Relaxed structures from a DFT study of WCl5 adsorbed on Si(100)-(2×1), with one F on each dimer atom

They can include metastable forms and reference structures, such as a clean host or a free molecule. Learned potentials proposed many of the starting structures, and made any amorphous part.

A slab (Cl5F8H16Si56W, net moment 1 μB), relaxed in r2SCAN+rVV10 with the first 32 atoms held:
86
Lattice="10.8715 0 0 0 10.8715 0 0 0 31" pbc="T T F"
H 0.805 0.805 5.004
H 6.24 0.804 5
H 1.912 1.912 5.004
H 7.35 1.914 5
H 3.523 3.523 5.004
H 8.957 3.522 5
H 4.63 4.63 5.004
H 10.068 4.632 5
H 0.804 6.24 5
H 6.241 6.241 5.004
H 7.348 7.348 5.004
H 1.914 7.35 5
H 3.522 8.957 5
H 8.959 8.959 5.004
H 4.632 10.068 5
H 10.066 10.066 5.004
Si 0 0 5.927
Si 5.436 0 5.927
Si 2.718 2.718 5.927
Si 8.154 2.718 5.927
Si 0 5.436 5.927
Si 5.436 5.436 5.927
Si 2.718 8.154 5.927
Si 8.154 8.154 5.927
Si 4.077 1.359 7.286
Si 9.513 1.359 7.286
Si 1.359 4.077 7.286
Si 6.795 4.077 7.286
Si 4.077 6.795 7.286
Si 9.513 6.795 7.286
Si 1.359 9.513 7.286
Si 6.795 9.513 7.286
Si 8.138 0.017 8.643
Si 5.453 2.702 8.642
Si 10.855 2.737 8.64
Si 8.173 5.419 8.639
Si 2.699 5.459 8.647
Si 0.024 8.134 8.646
Si 5.412 8.172 8.642
Si 2.736 10.847 8.642
Si 1.358 1.354 9.929
Si 4.079 4.084 9.936
Si 6.79 6.794 9.928
Si 9.52 9.515 9.935
Si 6.791 1.357 10.059
Si 9.526 4.09 10.057
Si 1.369 6.805 10.08
Si 4.055 9.491 10.07
Si 8.153 8.15 11.249
Si 2.715 2.717 11.251
Si 5.43 5.45 11.27
Si 0.013 10.866 11.272
Si 8.164 2.729 11.425
Si 5.418 10.855 11.428
Si 0.011 5.447 11.463
Si 2.711 8.148 11.513
Si 9.565 1.329 12.699
Si 4.014 1.388 12.7
Si 1.422 4.026 12.729
Si 6.764 4.13 12.699
Si 9.462 6.86 12.729
Si 6.824 9.451 12.695
Si 4.132 6.725 12.789
Si 1.291 9.571 12.791
Si 2.207 0.534 13.95
Si 0.489 2.233 13.923
Si 4.986 3.162 13.876
Si 3.278 4.844 13.925
Si 7.668 5.927 13.921
Si 5.969 7.644 13.94
Si 10.28 8.715 13.927
Si 8.597 10.422 13.875
F 0.09 2.631 15.426
F 5.371 2.782 15.386
F 8.059 5.533 15.427
Cl 2.515 7.943 15.444
F 8.21 10.807 15.383
F 2.608 0.26 15.477
F 3.001 4.976 15.506
F 5.689 8.049 15.468
F 10.419 8.438 15.503
Cl 0.428 5.867 16.847
W 2.01 7.231 17.642
Cl 4.142 6.699 17.939
Cl 1.315 9.3 18.083
Cl 1.494 6.574 19.776

A slab (Cl5F8H16Si56W, net moment 1 μB), relaxed in r2SCAN+rVV10 with the first 32 atoms held:
86
Lattice="10.8715 0 0 0 10.8715 0 0 0 31" pbc="T T F"
H 0.805 0.805 5.004
H 6.24 0.804 5
H 1.912 1.912 5.004
H 7.35 1.914 5
H 3.523 3.523 5.004
H 8.957 3.522 5
H 4.63 4.63 5.004
H 10.068 4.632 5
H 0.804 6.24 5
H 6.241 6.241 5.004
H 7.348 7.348 5.004
H 1.914 7.35 5
H 3.522 8.957 5
H 8.959 8.959 5.004
H 4.632 10.068 5
H 10.066 10.066 5.004
Si 0 0 5.927
Si 5.436 0 5.927
Si 2.718 2.718 5.927
Si 8.154 2.718 5.927
Si 0 5.436 5.927
Si 5.436 5.436 5.927
Si 2.718 8.154 5.927
Si 8.154 8.154 5.927
Si 4.077 1.359 7.286
Si 9.513 1.359 7.286
Si 1.359 4.077 7.286
Si 6.795 4.077 7.286
Si 4.077 6.795 7.286
Si 9.513 6.795 7.286
Si 1.359 9.513 7.286
Si 6.795 9.513 7.286
Si 8.133 0.012 8.644
Si 5.454 2.695 8.643
Si 10.851 2.749 8.638
Si 8.175 5.42 8.646
Si 2.689 5.455 8.641
Si 0.017 8.132 8.645
Si 5.426 8.173 8.643
Si 2.743 10.852 8.642
Si 1.367 1.377 9.913
Si 4.065 4.073 9.921
Si 6.805 6.801 9.941
Si 9.503 9.499 9.939
Si 6.794 1.35 10.069
Si 9.518 4.088 10.074
Si 1.348 6.788 10.074
Si 4.09 9.512 10.066
Si 10.866 0.025 11.213
Si 5.42 5.439 11.23
Si 2.717 2.719 11.268
Si 8.167 8.135 11.308
Si 8.155 2.719 11.442
Si 2.725 8.146 11.437
Si 10.866 5.441 11.496
Si 5.449 10.858 11.477
Si 1.312 9.596 12.647
Si 9.576 1.311 12.704
Si 4.024 1.405 12.73
Si 6.724 4.134 12.675
Si 4.132 6.736 12.715
Si 1.42 4.022 12.752
Si 9.45 6.824 12.822
Si 6.86 9.445 12.772
Si 2.209 0.49 13.917
Si 0.503 2.205 13.932
Si 4.949 3.215 13.913
Si 3.243 4.929 13.934
Si 10.399 8.707 13.869
Si 7.597 5.889 13.97
Si 5.915 7.638 13.96
Si 8.666 10.406 13.951
F 0.274 8.415 15.327
F 2.571 0.053 15.415
F 8.291 0.053 15.415
F 0.103 2.559 15.443
F 5.359 2.833 15.412
F 7.83 5.258 15.42
F 5.423 8.03 15.43
F 2.913 5.317 15.452
Cl 10.707 5.745 16.253
Cl 8.373 8.006 16.541
W 10.543 7.699 17.422
Cl 10.611 9.947 17.706
Cl 1.891 7.585 17.975
Cl 9.823 6.91 19.365

A slab (Cl5F8H16Si56W, net moment 1 μB), relaxed in r2SCAN+rVV10 with the first 32 atoms held:
86
Lattice="10.8715 0 0 0 10.8715 0 0 0 31" pbc="T T F"
H 0.805 0.805 5.004
H 6.24 0.804 5
H 1.912 1.912 5.004
H 7.35 1.914 5
H 3.523 3.523 5.004
H 8.957 3.522 5
H 4.63 4.63 5.004
H 10.068 4.632 5
H 0.804 6.24 5
H 6.241 6.241 5.004
H 7.348 7.348 5.004
H 1.914 7.35 5
H 3.522 8.957 5
H 8.959 8.959 5.004
H 4.632 10.068 5
H 10.066 10.066 5.004
Si 0 0 5.927
Si 5.436 0 5.927
Si 2.718 2.718 5.927
Si 8.154 2.718 5.927
Si 0 5.436 5.927
Si 5.436 5.436 5.927
Si 2.718 8.154 5.927
Si 8.154 8.154 5.927
Si 4.077 1.359 7.286
Si 9.513 1.359 7.286
Si 1.359 4.077 7.286
Si 6.795 4.077 7.286
Si 4.077 6.795 7.286
Si 9.513 6.795 7.286
Si 1.359 9.513 7.286
Si 6.795 9.513 7.286
Si 8.139 0.015 8.642
Si 5.452 2.702 8.642
Si 10.854 2.74 8.642
Si 8.175 5.419 8.64
Si 2.696 5.458 8.646
Si 0.023 8.131 8.646
Si 5.413 8.171 8.642
Si 2.735 10.85 8.64
Si 1.357 1.356 9.928
Si 4.073 4.081 9.936
Si 6.798 6.797 9.928
Si 9.518 9.508 9.935
Si 6.795 1.359 10.056
Si 9.53 4.098 10.065
Si 1.361 6.793 10.082
Si 4.056 9.495 10.065
Si 2.707 2.721 11.259
Si 5.433 5.447 11.259
Si 8.162 8.143 11.261
Si 0.011 10.863 11.261
Si 8.167 2.732 11.423
Si 5.422 10.859 11.422
Si 0.007 5.451 11.494
Si 2.704 8.148 11.494
Si 9.569 1.327 12.688
Si 4.018 1.387 12.695
Si 6.766 4.136 12.695
Si 6.827 9.457 12.688
Si 1.409 4.013 12.762
Si 4.141 6.745 12.762
Si 9.465 6.869 12.772
Si 1.285 9.561 12.773
Si 2.221 0.506 13.933
Si 0.495 2.189 13.938
Si 4.995 3.159 13.874
Si 3.301 4.853 13.867
Si 7.648 5.934 13.933
Si 5.965 7.659 13.938
Si 8.593 10.432 13.874
Si 10.287 8.739 13.952
F 5.356 2.797 15.392
F 8.191 10.835 15.372
F 2.624 0.193 15.452
F 0.089 2.474 15.459
F 3.103 5.05 15.509
F 7.962 5.531 15.451
Cl 0.249 5.613 15.498
Cl 2.542 7.905 15.496
F 5.681 8.066 15.459
F 10.464 8.56 15.538
W 1.866 6.289 17.036
Cl 1.682 4.226 17.982
Cl 3.931 6.476 17.978
Cl 0.646 7.507 18.373

A slab (Cl5F8H16Si56W, net moment 1 μB), relaxed in r2SCAN+rVV10 with the first 32 atoms held:
86
Lattice="10.8715 0 0 0 10.8715 0 0 0 31" pbc="T T F"
H 0.805 0.805 5.004
H 6.24 0.804 5
H 1.912 1.912 5.004
H 7.35 1.914 5
H 3.523 3.523 5.004
H 8.957 3.522 5
H 4.63 4.63 5.004
H 10.068 4.632 5
H 0.804 6.24 5
H 6.241 6.241 5.004
H 7.348 7.348 5.004
H 1.914 7.35 5
H 3.522 8.957 5
H 8.959 8.959 5.004
H 4.632 10.068 5
H 10.066 10.066 5.004
Si 0 0 5.927
Si 5.436 0 5.927
Si 2.718 2.718 5.927
Si 8.154 2.718 5.927
Si 0 5.436 5.927
Si 5.436 5.436 5.927
Si 2.718 8.154 5.927
Si 8.154 8.154 5.927
Si 4.077 1.359 7.286
Si 9.513 1.359 7.286
Si 1.359 4.077 7.286
Si 6.795 4.077 7.286
Si 4.077 6.795 7.286
Si 9.513 6.795 7.286
Si 1.359 9.513 7.286
Si 6.795 9.513 7.286
Si 8.134 0.024 8.644
Si 5.457 2.704 8.644
Si 10.847 2.738 8.642
Si 8.168 5.416 8.643
Si 2.701 5.457 8.644
Si 0.026 8.135 8.641
Si 5.416 8.172 8.645
Si 2.739 10.843 8.639
Si 1.353 1.346 9.915
Si 4.085 4.086 9.936
Si 6.791 6.792 9.936
Si 9.521 9.516 9.924
Si 6.795 1.367 10.072
Si 9.501 4.076 10.07
Si 1.366 6.799 10.072
Si 4.076 9.507 10.073
Si 2.722 2.697 11.222
Si 8.167 8.152 11.239
Si 0 0.001 11.263
Si 5.432 5.447 11.288
Si 10.865 5.44 11.445
Si 5.436 0.002 11.453
Si 8.141 2.729 11.479
Si 2.723 8.15 11.482
Si 9.566 1.308 12.732
Si 4.013 1.415 12.713
Si 1.409 3.995 12.664
Si 9.456 6.853 12.72
Si 6.865 9.457 12.693
Si 1.302 9.57 12.739
Si 6.728 4.148 12.766
Si 4.144 6.757 12.783
Si 2.216 0.508 13.935
Si 0.506 2.223 13.925
Si 3.194 4.903 13.876
Si 10.364 8.654 13.933
Si 8.652 10.367 13.924
Si 4.93 3.19 13.96
Si 7.668 5.952 13.962
Si 5.972 7.691 13.962
F 2.447 5.34 15.294
F 2.614 0.128 15.441
F 5.37 2.636 15.392
F 0.122 2.654 15.418
F 8.155 5.559 15.433
F 5.655 8.277 15.415
F 10.74 8.259 15.439
F 8.248 10.749 15.425
Cl 5.23 5.483 16.611
Cl 2.926 7.746 16.782
Cl 2.926 3.344 17.299
W 3.05 5.604 17.51
Cl 0.837 5.67 18.111
Cl 3.775 5.844 19.596
